Relaxed structures: amorphous SiO2/HfO2 with an oxide layer of 75% Mo and 25% Ga

Each slab has the added oxide between SiO2 below and HfO2 above. Learned potentials melted, quenched and relaxed it. DFT then relaxed only its middle, for up to 12 steps.

A slab (Ga2Hf24Mo6O117Si24), relaxed in r2SCAN:
173
Lattice="10.5 0 0 0 10.5 0 0 0 30" pbc="T T F"
O 9.397 2.346 5.073
O 0.727 4.237 5.107
O 8.346 4.826 5.08
O 1.41 1.772 5.543
Si 9.644 3.925 5.475
O 10.32 10.194 5.564
O 6.551 6.678 5.687
O 3.377 3.662 5.75
Si 10.37 1.303 5.859
Si 1.814 3.294 5.953
O 2.364 9.515 6.068
Si 7.235 5.285 6.197
O 6.019 4.172 6.342
O 4.699 8.564 6.292
Si 0.819 9.331 6.519
O 4.219 6.012 6.612
Si 4.443 4.417 6.734
Si 5.361 7.169 6.679
O 0.429 7.787 6.847
O 9.6 4.135 7.062
Si 3.451 9.07 7.196
O 9.992 1.498 7.441
O 1.483 3.366 7.551
O 7.773 5.666 7.706
O 2.749 7.837 8.034
O 0.869 9.965 8.019
Si 0.24 4.218 8.18
Si 1.226 7.245 8.196
O 5.928 7.349 8.207
O 4.053 10.207 8.199
O 4.112 3.984 8.259
O 0.948 5.666 8.292
Si 10.428 0.563 8.694
Si 7.149 6.553 8.921
O 9.073 10.396 9.245
O 6.425 0.24 9.442
O 9.918 3.713 9.476
O 0.671 7.764 9.606
Si 4.85 10.362 9.609
O 8.19 7.572 9.656
Si 3.597 4.175 9.766
O 0.805 1.223 9.862
O 6.609 5.581 10.107
Si 7.857 0.317 10.22
O 2.21 3.406 10.16
O 3.386 5.727 10.251
O 4.208 1.038 10.526
O 4.581 9.006 10.473
O 8.236 1.852 10.701
O 4.773 3.603 10.711
Si 9.227 3.168 10.858
Si 1.355 2.275 10.965
Si 0.882 7.841 11.191
Si 8.369 8.081 11.219
O 7.796 9.613 11.337
O 8.452 4.39 11.547
O 2.02 8.978 11.48
Si 7.2 5.407 11.618
O 0.039 2.814 11.743
O 9.905 8.151 11.747
Si 3.05 6.076 11.82
Si 3.625 8.879 11.785
O 1.471 6.466 11.865
Si 3.822 1.169 12.104
O 2.271 1.613 12.112
O 7.628 6.909 12.101
Si 4.792 3.845 12.308
O 3.882 7.382 12.357
O 6.127 4.706 12.63
O 3.495 4.775 12.697
O 3.978 10.171 12.742
O 4.679 2.323 12.907
O 6.46 8.929 14.041
O 8.725 3.618 15.119
O 9.906 9.636 15.494
O 4.047 8.924 15.599
Mo 5.837 9.207 15.568
O 3.681 5.372 15.922
O 5.992 0.452 15.961
O 1.28 2.471 16.285
O 6.688 5.341 16.273
Mo 7.837 3.963 16.504
O 6.557 8.043 16.761
O 3.29 0.843 16.929
O 9.614 7.479 17.084
Mo 9.865 9.157 17.109
O 6.966 2.523 17.151
O 2.535 7.401 17.179
Hf 3.112 9.358 17.357
Mo 2.407 2.424 17.524
O 4.186 3.075 17.451
Mo 3.204 5.773 17.474
Hf 5.379 1.428 17.691
Ga 6.501 6.495 17.703
O 8.819 4.568 17.847
O 1.149 9.738 17.794
O 1.91 4.483 17.888
O 8.439 10.001 17.881
O 4.977 9.834 18.117
O 4.836 5.888 18.377
O 1.757 1.767 19.074
O 7.247 6.467 19.384
O 6.578 0.935 19.532
O 4.122 1.179 19.564
O 2.615 6.422 19.573
O 3.125 9.245 19.602
O 10.211 3.583 19.732
O 10.028 8.827 19.65
O 9.979 0.812 19.82
O 6.571 3.849 19.806
O 10.173 6.07 19.819
Hf 8.521 4.762 19.921
O 6.505 8.98 19.851
Hf 1.107 10.089 19.909
O 3.28 3.909 19.988
Hf 8.339 10.048 19.952
Hf 1.353 4.791 20.05
Mo 4.936 9.979 20.091
Ga 4.952 4.586 20.305
Hf 3.133 2.24 21.178
Hf 6.69 2.228 21.222
Hf 10.172 2.222 21.224
Hf 2.966 7.432 21.191
Hf 6.687 7.355 21.19
Hf 10.078 7.433 21.223
O 8.42 3.29 21.428
O 4.735 8.54 21.35
O 8.337 8.543 21.444
O 1.322 8.589 21.359
O 1.415 3.312 21.538
O 4.955 6.021 21.492
O 1.514 0.757 21.576
O 5.065 0.525 21.654
O 8.251 0.756 21.655
O 4.924 3.13 21.666
O 1.408 6.026 21.742
O 8.304 5.998 21.66
O 3.145 1.858 23.317
O 6.645 1.859 23.318
O 10.139 1.862 23.32
O 3.144 7.109 23.329
O 6.645 7.111 23.331
O 10.137 7.113 23.332
O 3.147 4.584 23.521
O 6.648 4.585 23.523
O 10.147 4.586 23.525
O 3.146 9.831 23.515
O 6.647 9.831 23.518
O 10.146 9.833 23.518
Hf 1.396 0.447 23.801
Hf 4.898 0.446 23.801
Hf 8.396 0.449 23.803
Hf 1.396 5.699 23.815
Hf 4.898 5.698 23.814
Hf 8.396 5.702 23.818
Hf 3.147 3.109 24.904
Hf 6.648 3.108 24.906
Hf 10.147 3.11 24.907
Hf 3.146 8.365 24.91
Hf 6.646 8.364 24.912
Hf 10.145 8.366 24.913
O 1.395 1.816 25.271
O 4.896 1.815 25.273
O 8.395 1.816 25.278
O 1.4 4.257 25.338
O 4.897 4.255 25.336
O 8.398 4.258 25.339
O 1.393 7.07 25.285
O 4.895 7.069 25.286
O 8.393 7.07 25.293
O 1.397 9.512 25.332
O 4.895 9.511 25.333
O 8.396 9.513 25.335

A slab (Ga2Hf24Mo6O117Si24), relaxed in r2SCAN:
173
Lattice="10.5 0 0 0 10.5 0 0 0 30" pbc="T T F"
O 9.19 0.723 5.106
O 6.332 1.3 5.085
O 3.861 0.31 5.249
O 1.359 10.039 5.332
O 3.289 8.157 5.512
O 3.444 5.372 5.665
Si 7.74 1.018 5.86
Si 4.929 1.329 5.939
Si 2.856 9.693 5.895
Si 10.483 0.13 5.977
O 4.402 2.863 6.019
Si 3.821 6.833 6.292
O 5.456 6.79 6.309
Si 3.469 4.04 6.615
O 7.414 4.981 6.578
O 7.447 10.14 6.642
O 1.947 3.514 6.664
O 8.003 7.577 6.675
O 0.426 1.409 6.847
O 7.867 2.301 6.846
O 9.841 3.925 6.813
O 9.927 9.384 6.851
Si 6.879 6.454 7.003
Si 0.567 2.962 7.239
Si 8.284 3.799 7.274
Si 8.409 9.022 7.28
O 5.157 0.792 7.473
O 3.045 9.826 7.525
O 3.082 6.84 7.77
O 3.98 4.497 8.12
O 5.314 8.679 8.293
Si 4.472 10.071 8.298
O 6.716 6.516 8.622
O 0.556 2.949 8.857
O 8.104 3.951 8.866
O 8.279 9.181 8.872
Si 3.096 5.695 9.028
Si 5.533 7.392 9.303
O 1.536 6.369 9.414
O 4.218 0.025 9.82
O 4.32 6.506 9.903
O 10.268 0.223 10.049
Si 1.556 3.248 10.14
O 2.662 4.393 10.069
Si 9.291 9.377 10.101
O 10.068 7.996 10.299
O 2.311 1.831 10.437
Si 8.094 3.683 10.441
Si 0.949 7.199 10.612
O 6.142 8.056 10.735
Si 3.582 1.008 10.923
O 8.685 2.243 10.99
O 6.577 3.805 11.036
O 8.938 4.923 11.047
O 2.027 8.34 11.065
Si 9.463 0.87 11.343
O 8.493 10.017 11.419
O 4.753 1.957 11.484
O 0.631 3.58 11.465
O 0.614 6.234 11.885
Si 10.274 4.853 11.991
Si 5.615 3.127 12.125
O 3.147 0.037 12.156
Si 2.595 9.044 12.366
Mo 5.703 7.835 12.478
O 10.4 0.898 12.7
O 3.905 8.124 12.832
O 4.594 4.199 12.878
O 6.475 6.331 13.089
O 6.462 9.092 13.259
O 6.532 2.548 13.351
O 9.635 4.756 13.476
O 1.389 9.185 13.459
Ga 8.139 5.684 13.844
Si 0.447 10.446 13.887
O 2.267 3.439 14.125
O 8.666 7.463 14.098
Mo 3.634 4.329 14.489
O 3.404 6.169 14.577
O 9.628 9.878 14.676
Si 6.526 2.966 14.916
O 1.394 0.751 14.977
O 7.41 4.367 15.026
O 4.956 3.286 15.293
Mo 8.69 8.533 15.557
O 6.965 1.793 15.92
O 4.327 0.323 16.048
O 1.006 6.746 16.038
O 7.165 9.255 16.046
Mo 2.656 6.607 16.338
O 8.274 6.577 16.304
Mo 2.636 0.744 16.371
O 3.066 4.657 16.429
O 3.32 8.231 16.691
O 9.498 3.718 16.896
Mo 8.198 4.882 16.959
O 9.731 8.647 17
O 2.747 2.315 17.068
Hf 6.16 0.518 17.218
O 6.629 4.267 17.488
O 2.022 10.26 17.667
O 2.872 6.273 18.183
Hf 2.635 4.07 18.472
O 5.422 1.781 18.575
O 4.876 9.845 18.582
O 7.592 10.368 18.568
O 0.829 5.02 18.693
O 8.684 5.295 18.683
Hf 3.151 8.493 18.875
O 1.188 2.52 19.032
O 4.917 7.377 19.05
O 8.082 7.72 19.03
O 1.146 7.947 19.018
Hf 9.846 8.705 19.049
O 8.109 2.63 19.126
O 4.535 4.231 19.109
Ga 6.266 3.428 19.241
Hf 9.94 3.626 19.302
Hf 6.402 8.723 19.465
O 10.017 10.433 19.94
O 2.847 10.18 20.143
Hf 8.092 1.046 20.343
Hf 4.674 0.864 20.352
Hf 1.322 1.074 20.42
O 6.547 4.974 20.352
Hf 4.582 5.87 20.401
Hf 1.162 6.233 20.351
O 2.696 4.927 20.481
Hf 8.174 6.175 20.474
O 9.915 4.972 20.81
O 2.988 7.44 20.782
O 9.895 7.56 20.828
O 6.378 10.207 20.806
O 3.063 2.098 20.87
O 6.324 2.237 20.879
O 9.93 2.206 20.896
O 6.49 7.425 20.997
O 1.19 1.052 22.525
O 4.686 1.053 22.527
O 8.189 1.052 22.526
O 1.19 6.303 22.529
O 4.688 6.302 22.53
O 8.186 6.304 22.53
O 1.187 3.574 22.718
O 4.688 3.575 22.723
O 8.188 3.575 22.721
O 1.188 8.824 22.721
O 4.691 8.827 22.719
O 8.187 8.824 22.724
Hf 2.937 2.457 23.011
Hf 6.438 2.458 23.011
Hf 9.938 2.456 23.01
Hf 2.939 7.707 23.014
Hf 6.437 7.706 23.016
Hf 9.938 7.706 23.015
Hf 1.188 5.04 24.108
Hf 4.687 5.041 24.111
Hf 8.188 5.041 24.109
Hf 1.189 10.291 24.107
Hf 4.689 10.291 24.108
Hf 8.189 10.29 24.109
O 2.937 1.081 24.483
O 6.439 1.075 24.478
O 9.938 1.077 24.479
O 2.935 3.889 24.537
O 6.439 3.885 24.54
O 9.938 3.887 24.538
O 2.938 6.331 24.486
O 6.435 6.326 24.486
O 9.938 6.327 24.483
O 2.939 9.141 24.536
O 6.437 9.135 24.545
O 9.939 9.137 24.541

A slab (Ga2Hf24Mo6O117Si24), relaxed in r2SCAN:
173
Lattice="10.5 0 0 0 10.5 0 0 0 30" pbc="T T F"
O 3.067 4.83 5.099
O 5.625 4.54 5.219
O 4.667 7.1 5.168
O 2.52 8.545 5.295
O 5.421 1.825 5.48
O 1.335 2.779 5.509
Si 4.436 5.567 5.614
O 0.04 7.7 5.629
O 4.965 9.688 5.612
O 0.708 10.421 5.552
O 9.241 5.176 5.74
Si 4.02 8.399 5.904
O 3.071 0.876 6.001
O 7.597 3.036 5.979
Si 1.106 8.886 6.012
Si 1.522 1.25 6.115
Si 5.995 3.208 6.084
Si 2.011 4.146 6.141
Si 4.64 0.647 6.246
Si 10.241 6.297 6.407
O 1.077 5.396 6.595
Si 8.636 4.002 6.709
O 4.352 5.691 7.234
O 9.753 3.099 7.45
O 2.792 3.655 7.495
O 3.855 8.33 7.534
O 5.402 3.393 7.609
O 1.316 8.785 7.639
O 1.115 1.322 7.66
O 5.012 0.699 7.83
O 9.558 6.74 7.827
O 7.817 4.798 7.865
Si 4.153 4.334 8.093
Si 10.461 2.067 8.468
Si 2.661 8.774 8.556
Si 8.626 5.834 8.795
Si 4.304 0.638 9.25
O 2.952 10.248 9.16
O 9.605 0.891 9.284
O 4.197 4.796 9.619
O 0.689 2.896 9.662
O 7.713 6.81 9.724
O 9.473 4.898 9.783
O 2.648 7.773 9.819
O 3.893 2.082 9.873
O 5.354 10.468 10.279
Si 9.694 0.26 10.809
O 10.366 9.278 11.002
Si 4.536 5.132 11.164
O 0.197 6.646 11.211
Si 0.707 2.76 11.271
Si 9.803 5.312 11.3
Si 7.316 6.698 11.305
O 5.917 5.924 11.395
Si 3.067 7.705 11.398
O 8.243 0.069 11.48
Si 3.69 2.385 11.471
O 0.041 1.345 11.674
O 3.409 6.152 11.718
O 2.201 2.828 11.822
O 4.267 8.707 11.788
Si 4.867 10.2 11.805
O 4.599 3.674 11.895
O -0.001 4.042 11.973
O 8.405 5.717 12.041
Si 0.309 8.062 12
O 7.379 8.124 12.048
O 3.94 0.972 12.233
O 1.869 8.248 12.314
Si 7.553 9.655 12.622
O 6.074 10.248 12.833
O 8.478 2.728 13.224
O 10.032 7.918 13.398
O 8.18 9.8 14.103
O 6.285 2.866 14.5
O 9.296 4.933 14.535
Mo 8.211 3.504 14.683
Ga 9.616 6.762 14.671
O 3.372 7.414 14.725
O 4.196 4.577 15.283
O 5.613 8.906 15.379
O 8.213 7.447 15.651
Mo 5.364 3.549 15.883
O 7.041 4.73 15.927
O 0.519 6.407 15.942
Hf 7.443 9.441 15.889
O 8.75 2.389 15.992
Mo 4.208 7.868 16.098
O 4.27 2.184 16.417
O 5.31 6.504 16.633
O 6.688 0.693 16.797
O 3.743 9.745 16.886
Ga 4.869 0.655 17.199
Hf 7.227 6.462 17.153
O 9.038 9.84 17.407
O 9.722 4.444 17.493
Mo 0.528 5.527 17.488
O 2.975 7.487 17.453
O 1.988 4.454 17.594
O 6.837 8.415 17.703
O 6.207 3.246 17.792
O 0.937 8.791 17.827
Hf 7.958 2.025 17.879
O 9.425 6.949 17.962
Mo 9.813 8.632 18.473
O 9.989 1.714 18.638
Hf 2.906 9.102 18.677
O 1.752 0.403 18.986
O 4.686 0.325 19.066
O 7.227 5.741 19.067
O 7.562 0.602 19.293
O 1.038 6.049 19.29
O 4.696 8.287 19.278
O 4.378 5.54 19.397
Hf 2.631 4.524 19.548
Hf 6.425 9.287 19.585
O 3.994 3.04 19.74
O 7.94 3.127 19.654
Hf 5.946 4.076 19.709
O 8.25 8.374 19.839
Mo 0.63 1.385 19.927
O 1.29 3.002 20.187
O 0.106 8.733 20.173
O 2.655 8.092 20.55
Hf 4.37 1.348 20.825
Hf 7.787 6.649 20.82
Hf 4.401 7.002 20.831
Hf 7.725 1.64 20.996
Hf 0.936 7.137 21.091
O 6.2 7.903 21.139
O 9.78 0.911 21.165
O 6 2.647 21.163
O 6.146 0.152 21.3
O 2.644 0.6 21.332
O 6.153 5.396 21.327
O 2.586 5.64 21.31
O 9.659 6.092 21.322
O 0.902 3.815 22.942
O 4.399 3.813 22.943
O 7.899 3.814 22.941
O 0.901 9.065 22.94
O 4.4 9.064 22.941
O 7.901 9.065 22.938
O 0.902 1.092 23.134
O 4.402 1.091 23.135
O 7.901 1.091 23.134
O 0.902 6.342 23.135
O 4.401 6.34 23.138
O 7.902 6.341 23.134
Hf 2.65 5.228 23.427
Hf 6.151 5.227 23.426
Hf 9.652 5.228 23.425
Hf 2.651 10.479 23.425
Hf 6.151 10.478 23.424
Hf 9.652 10.479 23.423
Hf 0.902 2.563 24.524
Hf 4.402 2.563 24.526
Hf 7.901 2.563 24.525
Hf 0.902 7.815 24.525
Hf 4.402 7.814 24.525
Hf 7.902 7.814 24.522
O 2.652 1.416 24.949
O 6.151 1.418 24.949
O 9.651 1.416 24.948
O 2.648 3.858 24.901
O 6.151 3.859 24.9
O 9.651 3.857 24.898
O 6.153 6.669 24.948
O 9.652 6.667 24.95
O 2.649 9.109 24.898
O 6.152 9.109 24.898
O 9.65 9.108 24.895
O 2.651 6.667 24.95

A slab (Ga2Hf24Mo6O117Si24), relaxed in r2SCAN:
173
Lattice="10.5 0 0 0 10.5 0 0 0 30" pbc="T T F"
O 4.816 9.271 5.055
O 5.303 1.534 5.181
O 2.946 6.941 5.278
O 7.318 10.379 5.266
O 1.127 8.597 5.369
O 5.71 4.229 5.482
Si 5.718 0.02 5.628
O 1.994 0.681 5.698
O 0.053 6.23 5.845
O 5.503 6.865 5.763
Si 4.252 7.87 5.771
O 3.381 3.003 6.029
O 7.854 5.862 5.981
Si 1.434 7.113 5.964
O 9.991 10.393 5.972
O 0.699 2.908 6.138
Si 5.011 2.874 6.063
Si 1.025 9.971 6.197
Si 8.499 0.38 6.278
O 8.59 2.023 6.255
Si 6.28 5.552 6.269
Si 2.096 2.129 6.454
Si 9.253 5.872 6.813
Si 9.8 2.844 6.985
O 3.852 8.416 7.237
O 5.594 0.103 7.252
O 9.397 4.352 7.351
O 5.571 2.79 7.607
O 1.685 7.072 7.583
O 1.512 9.627 7.727
O 8.112 10.235 7.721
O 6.005 5.307 7.87
O 2.183 1.842 8.059
O 9.069 6.907 8.076
Si 2.499 8.381 8.119
O 10.091 1.973 8.322
Si 6.66 10.375 8.433
Si 5.738 3.947 8.746
Si 0.976 1.872 9.16
O 6.107 9.067 9.174
O 6.855 1.042 9.527
O 3.044 8.108 9.576
Si 9.153 7.134 9.717
O 4.598 3.551 9.882
O 6.899 3.959 9.944
O 0.738 0.586 10.127
O 1.15 3.141 10.157
O 10.424 8.109 10.156
O 7.765 7.668 10.442
O 9.448 5.743 10.512
Si 6.438 8.599 10.678
Si 7.261 0.917 11.095
Si 5.782 3.467 11.074
Si 3.458 7.646 11.061
O 5.044 8.007 11.294
O 8.85 1.101 11.362
O 3.319 6.064 11.371
Si 10.415 0.673 11.542
O 6.84 9.912 11.574
Si 0.622 8.329 11.655
O 6.354 2.1 11.767
Si 1.198 3.247 11.781
O 2.247 8.417 11.851
Si 9.844 5.696 12.087
O 2.707 3.6 12.21
O 0.019 9.72 12.24
O 0.198 4.375 12.344
O 5.215 4.399 12.261
O 0.682 1.826 12.395
Si 3.661 4.894 12.461
O 0.159 7.033 12.504
O 8.524 5.742 13.039
O 3.411 5.384 13.946
O 6.155 6.871 13.875
Mo 7.632 6.437 14.52
O 7.145 4.307 14.7
O 8.473 8.012 14.743
O 1.818 7.921 15.11
O 10.181 5.135 15.368
Ga 3.585 5.852 15.622
O 4.39 7.492 15.794
O 6.463 9.31 16.074
O 0.118 9.978 16.097
Mo 6.392 3.895 16.227
O 6.037 2.144 16.32
O 3.272 9.854 16.262
O 7.319 6.252 16.385
Mo 1.599 9.019 16.38
O 4.827 4.728 16.488
Hf 8.706 9.077 16.536
O 2.151 5.842 16.748
Mo 0.344 5.77 16.787
O 10.341 7.537 16.752
Mo 4.902 8.887 16.777
O 8.295 0.321 17.32
O 7.467 4.037 17.612
O 1.206 3.725 17.782
Hf 6.612 1.05 18.01
O 9.684 5.38 18.12
O 1.821 8.528 18.128
O 5.025 10.388 18.097
O 8.048 8.163 18.189
O 5.117 7.921 18.261
Hf 7.836 6.064 18.437
O 0.32 1.568 19.228
Mo 1.265 3.043 19.38
O 6.237 2.345 19.475
O 3.125 2.592 19.7
O 6.487 5.283 19.722
O 3.376 5.096 19.77
O 6.902 10.332 19.791
O 3.182 10.349 19.916
Hf 4.968 9.214 20.027
O 10.189 9.654 20.024
O 0.072 4.165 20.122
Hf 4.905 3.868 20.158
O 8.919 6.876 20.171
Hf 8.321 8.819 20.225
Hf 1.651 8.954 20.159
O 3.536 7.972 20.695
O 1.122 7.15 20.862
O 6.514 7.881 20.854
O 8.542 2.025 21.249
Hf 10.192 0.921 21.304
Hf 3.153 1.235 21.395
Hf 6.737 1.256 21.376
Hf 10.188 5.715 21.359
Hf 2.999 6.151 21.353
O 1.343 2.147 21.463
Ga 6.715 6.104 21.508
O 4.925 2.43 21.623
O 4.969 5.185 21.822
O 5.036 10.317 21.766
O 8.315 5.119 21.917
O 8.421 10.047 21.882
O 1.493 10.134 21.859
O 1.507 4.949 21.986
O 3.197 0.926 23.502
O 6.693 0.922 23.504
O 10.197 0.921 23.508
O 3.199 6.175 23.51
O 6.695 6.172 23.513
O 10.194 6.171 23.513
O 3.192 3.649 23.705
O 6.693 3.648 23.704
O 10.198 3.644 23.703
O 3.193 8.9 23.708
O 6.695 8.894 23.703
O 10.194 8.896 23.699
Hf 1.444 4.76 23.997
Hf 4.943 4.762 23.998
Hf 8.446 4.761 23.995
Hf 1.443 10.012 23.989
Hf 4.946 10.009 23.99
Hf 8.444 10.01 23.989
Hf 3.194 2.172 25.09
Hf 6.692 2.174 25.088
Hf 10.195 2.175 25.09
Hf 3.194 7.425 25.094
Hf 6.695 7.423 25.095
Hf 10.195 7.428 25.092
O 1.452 0.879 25.462
O 4.946 0.879 25.462
O 8.437 0.882 25.46
O 1.442 3.319 25.523
O 4.94 3.319 25.518
O 8.446 3.321 25.515
O 1.451 6.132 25.466
O 4.945 6.129 25.472
O 8.446 6.131 25.468
O 1.44 8.572 25.517
O 4.946 8.569 25.516
O 8.445 8.573 25.516

A slab (Ga2Hf24Mo6O117Si24), relaxed in r2SCAN:
173
Lattice="10.5 0 0 0 10.5 0 0 0 30" pbc="T T F"
O 3.835 1.949 5.133
O 5.42 7.312 5.131
O 4.566 9.791 5.215
O 7.179 9.641 5.293
O 4.214 4.76 5.38
O 2.009 0.063 5.566
O 0.617 8.298 5.623
O 9.753 10.49 5.625
O 2.869 7.014 5.67
Si 5.799 8.831 5.698
Si 3.579 0.453 5.776
O 0.619 5.64 5.759
Si 4.319 6.324 5.875
O 7.817 1.751 5.982
Si 3.627 3.347 5.979
Si 8.202 0.136 6.105
Si 0.658 9.84 6.121
O 2.006 3.444 6.156
Si 1.352 7.005 6.219
O 9.778 3.491 6.267
Si 0.667 4.243 6.589
Si 8.435 2.931 6.967
O 5.976 8.555 7.291
O 3.978 0.544 7.354
O 4.425 3.103 7.374
O 7.401 4.099 7.49
O 4.625 6.351 7.478
O 0.725 9.852 7.73
O 8.092 10.269 7.699
O 1.272 7.04 7.852
Si 4.677 1.736 8.213
O 0.771 4.534 8.187
O 8.822 2.155 8.334
Si 5.634 7.336 8.304
O 6.238 1.427 8.537
Si 7.788 0.97 8.748
O 6.863 6.361 8.753
Si 6.922 4.761 8.868
Si 1.554 5.742 8.892
O 3.036 5.041 9.19
Si 1.276 9.845 9.226
O 2.75 9.181 9.33
O 3.859 2.231 9.529
O 1.308 0.894 9.652
O 4.953 7.944 9.684
Si 3.235 3.657 10.08
O 6.596 3.911 10.072
O 8.108 0.544 10.266
O 0.873 6.106 10.278
O 0.34 9.052 10.27
O 1.688 3.335 10.476
Si 3.654 8.531 10.511
Si 1.187 1.881 10.918
O 4.167 4.01 11.344
O 2.878 7.359 11.326
O 10.168 1.827 11.464
O 7.889 7.662 11.537
O 3.904 9.748 11.628
Si 8.923 0.806 11.671
Si 1.499 6.523 11.713
Si 0.233 8.986 11.899
O 2.291 1.474 12.039
O 9.447 9.879 12.25
O 0.336 7.453 12.363
O 4.975 1.698 12.499
Si 5.008 3.328 12.542
Si 2.828 0.059 12.598
O 1.785 5.266 12.637
O 1.516 9.641 12.639
O 6.586 3.71 12.745
Ga 6.286 0.56 12.837
O 7.881 1.327 12.763
Mo 7.304 7.811 13.122
O 6.21 9.346 13.265
O 6.5 6.184 13.539
O 4.372 3.953 13.892
Ga 2.758 4.716 14
O 8.864 4.394 14.054
O 3.253 0.397 14.17
O 8.622 7.962 14.161
Mo 7.222 4.518 14.287
O 2.037 3.161 14.898
O 2.986 6.256 15.03
O 0.864 0.813 15.443
Mo 2.628 1.609 15.477
O 6.713 3.303 15.581
O 7.303 5.791 15.815
O 4.21 2.092 16.176
O 5.138 7.447 16.622
O 10.292 9.199 16.72
Mo 3.352 6.416 16.759
O 4.829 5.125 17
Mo 0.282 0.237 17.153
O 2.208 1.139 17.299
Hf 5.555 3.331 17.277
Mo 6.598 6.574 17.253
O 2.585 7.928 17.311
O 2.314 5.123 17.378
O 7.77 7.87 17.419
O 9.398 1.24 17.565
O 7.004 4.762 18.241
O 6.256 2.269 18.81
O 3.876 3.097 18.902
O 1.082 10.223 18.933
O 3.698 6.475 19.128
O 6.166 6.991 19.103
O 9.005 9.9 19.236
O 1.273 3.022 19.251
O 1.197 6.51 19.331
O 3.623 10.004 19.252
O 6.542 9.989 19.258
Hf 7.914 1.155 19.422
Hf 2.612 1.327 19.415
O 8.669 3.2 19.403
O 8.667 6.264 19.441
Hf 2.59 8.205 19.441
Hf 2.502 4.747 19.484
Hf 7.819 8.277 19.551
Si 8.023 4.726 19.729
Hf 5.271 2.943 20.595
Hf 10.392 3.013 20.727
Hf 5.116 6.494 20.706
Hf 5.151 9.993 20.674
Hf 10.447 9.986 20.704
O 6.72 4.708 20.849
Hf 10.343 6.455 20.757
O 9.365 1.249 20.881
O 4.102 1.345 20.86
O 4.103 4.682 20.879
O 4.053 8.205 20.922
O 9.34 8.217 20.972
O 1.406 1.182 21.102
O 6.673 1.328 21.137
O 9.279 4.715 21.067
O 1.383 8.424 21.084
O 1.33 4.732 21.178
O 6.591 8.238 21.202
O 0.249 3.001 22.802
O 5.495 3.017 22.801
O 0.253 6.504 22.804
O 5.498 6.506 22.801
O 0.246 10.01 22.797
O 5.497 10.004 22.794
O 2.774 3.011 23.001
O 8.023 3.01 22.996
O 2.777 6.508 22.997
O 8.028 6.504 22.991
O 2.774 10.009 22.989
O 8.02 10.006 23
Hf 1.658 1.258 23.283
Hf 6.911 1.258 23.283
Hf 1.661 4.759 23.288
Hf 6.907 4.759 23.286
Hf 1.661 8.259 23.281
Hf 6.91 8.254 23.282
Hf 4.245 3.01 24.387
Hf 9.495 3.006 24.384
Hf 4.246 6.509 24.387
Hf 9.494 6.504 24.384
Hf 4.244 10.008 24.377
Hf 9.497 10.005 24.382
O 5.537 1.26 24.749
O 0.288 1.254 24.756
O 3.097 1.257 24.808
O 8.348 1.259 24.81
O 0.287 4.754 24.758
O 3.097 4.762 24.818
O 5.538 4.761 24.761
O 8.347 4.759 24.812
O 0.288 8.261 24.75
O 3.097 8.262 24.808
O 5.538 8.259 24.753
O 8.348 8.251 24.81
